Computed properties of HfZrW4O16 (C2/m)

HfZrW4O16 was built from ZrW2O8 (C2/m; itself a constructed crystal) by replacing 50% of the Zr by Hf in an ordered pattern.

Method
rev-vdW-DF2: plane-wave DFT (VASP), gave the structure
G0W0@r2SCAN: many-body GW (VASP), at the rev-vdW-DF2 geometry
PET-MAD-S 1.6+D3(BJ): machine-learned potential, relaxed for itself

Computing times, on virtual CPUs of a shared Intel Xeon server
Method | k-points | One run
rev-vdW-DF2 (VASP) | 4×4×4 | 3 min on 12 CPUs
r2SCAN+D3(BJ) (VASP) | 4×4×4 | 4.6 min on 8 CPUs
HSE06+D3(BJ) (VASP) | 3×3×3 | 52 min on 16 CPUs
G0W0@r2SCAN (VASP) | 2×2×2 | 49 min on 16 CPUs
PET-MAD-S 1.6+D3(BJ) | n/a | 1 s on 1 CPU
One run is the wall time to compute the 22-atom cell from scratch, at fixed geometry with those k-points, plus any analysis of its bands, orbitals and charges, which differs between methods.

A machine-learned potential finds that this structure, once disturbed, distorts and gains at least 37 meV per atom. The G0W0@r2SCAN gap is rough, as its basis and k-mesh aren't fully converged. Spin-orbit coupling is left out of the properties listed below, though the crystal holds W.

Properties
Property | Method and value
Band gap (eV) | rev-vdW-DF2 gives 3.51, G0W0@r2SCAN gives 5.63
Formation energy (eV/atom) | rev-vdW-DF2 gives −2.611
Volume per atom (Å³) | rev-vdW-DF2 gives 16.26, PET-MAD-S 1.6+D3(BJ) gives 14.86
Harmonic-mean electron mass (m_e) | rev-vdW-DF2 gives 0.832

In rev-vdW-DF2 the gap is nearly direct in this ordered cell; the valence edge is mainly O p; the conduction edge is mainly W d and Zr d.

Stability
At 0 K, PET-MAD-S 1.6+D3(BJ) finds it unstable against strain.

Structure
The crystal is monoclinic, C2/m (No. 12), with a = 15.589 Å, b = 5.922 Å, c = 10.285 Å, β = 131.1°. Its sites are O 4i (0.0975, 0, 0.2637), 4i (0.4019, 0, 0.2335), 4i (0.2984, 0, 0.6274), 4i (0.7976, 0, 0.1297), 8j (0.1005, 0.249, 0.0194), 8j (0.1016, 0.250, 0.5192); Hf 2a (0, 0, 0); Zr 2d (0, 1/2, 1/2); W 4i (0.1499, 0, 0.4818), 4i (0.3509, 0, 0.0163).